Relaxed structures: Fm-3m Pt(100) on Pnma PbBi2S4(001)

6 cells of Pt(100) on 1 of PbBi2S4(001), with [001] along [010]; the film is strained by +3.7% and −0.4% in the plane and −2.4% along its normal. The learned potential PET-MAD placed the film on the substrate, for up to three pairs of terminations. DFT then relaxed up to 6 Å on each side of the interface, with the rest of the substrate held and the rest of the film rigid, and the same atoms of each slab alone.

The interface (16 Bi, 8 Pb, 36 Pt and 32 S atoms), relaxed in r2SCAN+rVV10:
92
Lattice="4.0817 0 0 0 11.7526 0 0 0 53.76" pbc="T T F"
S 1.02 11.451 7.241
S 3.063 3.12 7.493
Pb 1.024 8.902 8.445
Bi 3.062 0.795 8.641
Bi 1.026 4.331 9.002
S 3.059 6.433 8.954
S 3.061 9.724 10.201
S 1.018 1.959 10.573
Bi 3.064 6.978 11.613
S 1.022 5.214 11.717
Bi 1.02 10.943 12.032
Pb 3.061 2.912 12.579
S 1.02 8.674 13.272
S 3.061 0.205 13.464
S 3.061 6.081 14.531
S 1.02 2.798 14.722
Pb 3.061 8.789 15.415
Bi 1.02 5.085 16.049
Bi 3.061 1.201 16.213
S 1.02 11.126 16.301
S 1.02 7.811 17.45
S 3.061 3.942 17.808
S 3.061 0.627 18.956
Bi 1.02 10.552 19.045
Bi 3.061 6.668 19.209
Pb 1.02 2.964 19.842
S 3.061 8.954 20.535
S 1.02 5.671 20.727
S 1.02 11.547 21.794
S 3.061 3.078 21.985
Pb 1.02 8.84 22.678
Bi 3.061 0.791 23.312
Bi 1.02 4.675 23.476
S 3.061 6.503 23.564
S 3.061 9.818 24.712
S 1.02 1.934 25.071
S 1.02 5.25 26.219
Bi 3.061 7.077 26.308
Bi 1.02 10.961 26.472
Pb 3.061 2.912 27.105
S 1.02 8.674 27.798
S 3.061 0.205 27.99
S 3.061 6.081 29.057
S 1.02 2.798 29.248
Pb 3.061 8.789 29.941
Bi 1.007 5.049 30.557
Bi 3.137 0.984 30.732
S 1.067 11.015 30.969
S 0.892 7.705 32.085
S 3.048 4.313 32.498
S 3.269 0.993 33.464
Bi 2.938 6.685 33.571
Bi 1.188 11.029 34.473
Pb 1.129 2.743 34.675
S 3.57 9.096 35.222
S 0.821 6.075 35.749
Pt 0.551 0.471 36.824
Pt 0.742 8.147 36.919
Pt 2.572 10.294 36.881
Pt 2.665 2.303 37.023
Pt 0.628 4.155 37.046
Pt 2.782 6.138 37.07
Pt 0.608 10.133 38.84
Pt 2.67 0.307 38.898
Pt 0.631 2.267 38.941
Pt 2.666 8.229 38.927
Pt 2.678 4.219 39.033
Pt 0.657 6.243 38.987
Pt 0.643 0.307 40.847
Pt 2.684 10.142 40.842
Pt 2.683 2.247 40.87
Pt 0.642 4.25 40.893
Pt 2.686 6.236 40.873
Pt 0.63 8.203 40.867
Pt 2.689 0.334 42.765
Pt 0.648 2.293 42.765
Pt 2.689 4.251 42.765
Pt 0.648 6.21 42.765
Pt 2.689 8.169 42.765
Pt 0.648 10.128 42.765
Pt 0.648 0.334 44.678
Pt 2.689 2.293 44.678
Pt 0.648 4.252 44.678
Pt 2.689 6.211 44.678
Pt 0.648 8.169 44.678
Pt 2.689 10.128 44.678
Pt 2.689 0.336 46.543
Pt 0.648 2.295 46.543
Pt 2.689 4.253 46.543
Pt 0.648 6.212 46.543
Pt 2.689 8.171 46.543
Pt 0.648 10.13 46.543

The slab of Pnma PbBi2S4(001) alone (16 Bi, 8 Pb and 32 S atoms), relaxed in r2SCAN+rVV10:
56
Lattice="4.0817 0 0 0 11.7526 0 0 0 43.2" pbc="T T F"
S 1.02 11.451 7.581
S 3.063 3.12 7.834
Pb 1.024 8.902 8.786
Bi 3.062 0.795 8.982
Bi 1.026 4.331 9.343
S 3.059 6.433 9.295
S 3.061 9.724 10.542
S 1.018 1.959 10.914
Bi 3.064 6.978 11.954
S 1.022 5.214 12.058
Bi 1.02 10.943 12.373
Pb 3.061 2.912 12.92
S 1.02 8.674 13.613
S 3.061 0.205 13.805
S 3.061 6.081 14.871
S 1.02 2.798 15.063
Pb 3.061 8.789 15.756
Bi 1.02 5.085 16.39
Bi 3.061 1.201 16.554
S 1.02 11.126 16.642
S 1.02 7.811 17.79
S 3.061 3.942 18.149
S 3.061 0.627 19.297
Bi 1.02 10.552 19.385
Bi 3.061 6.668 19.549
Pb 1.02 2.964 20.183
S 3.061 8.954 20.876
S 1.02 5.671 21.068
S 1.02 11.547 22.134
S 3.061 3.078 22.326
Pb 1.02 8.84 23.019
Bi 3.061 0.791 23.652
Bi 1.02 4.675 23.817
S 3.061 6.503 23.905
S 3.061 9.818 25.053
S 1.02 1.934 25.412
S 1.02 5.25 26.56
Bi 3.061 7.077 26.648
Bi 1.02 10.961 26.812
Pb 3.061 2.912 27.446
S 1.02 8.674 28.139
S 3.061 0.205 28.331
S 3.061 6.081 29.397
S 1.02 2.798 29.589
Pb 3.061 8.789 30.282
Bi 1.02 5.072 30.83
S 1.021 11.085 31.126
Bi 3.062 1.115 31.217
S 1.02 7.837 32.279
S 3.062 3.851 32.654
Bi 1.021 10.221 33.84
S 3.062 0.565 33.903
Bi 3.061 6.683 34.213
Pb 1.021 3.035 34.424
S 3.062 9.013 35.349
S 1.02 5.586 35.606

The strained slab of Fm-3m Pt(100) alone (36 Pt atoms), relaxed in r2SCAN+rVV10:
36
Lattice="4.0817 0 0 0 11.7526 0 0 0 23.04" pbc="T T F"
Pt 0.619 0.321 6.826
Pt 2.66 2.28 6.826
Pt 0.62 4.238 6.826
Pt 2.662 6.197 6.825
Pt 0.621 8.156 6.826
Pt 2.661 10.115 6.826
Pt 2.659 0.321 8.687
Pt 0.619 2.28 8.687
Pt 2.661 4.238 8.687
Pt 0.621 6.197 8.687
Pt 2.662 8.156 8.687
Pt 0.62 10.115 8.687
Pt 0.618 0.321 10.577
Pt 2.66 2.279 10.577
Pt 0.62 4.238 10.576
Pt 2.661 6.197 10.576
Pt 0.62 8.155 10.576
Pt 2.66 10.114 10.576
Pt 2.661 0.321 12.476
Pt 0.62 2.28 12.476
Pt 2.661 4.238 12.476
Pt 0.62 6.197 12.476
Pt 2.661 8.156 12.476
Pt 0.62 10.114 12.476
Pt 0.62 0.321 14.389
Pt 2.661 2.28 14.389
Pt 0.62 4.239 14.389
Pt 2.661 6.197 14.389
Pt 0.62 8.156 14.389
Pt 2.661 10.115 14.389
Pt 2.66 0.323 16.254
Pt 0.619 2.281 16.254
Pt 2.66 4.24 16.254
Pt 0.619 6.199 16.254
Pt 2.66 8.158 16.254
Pt 0.619 10.116 16.254
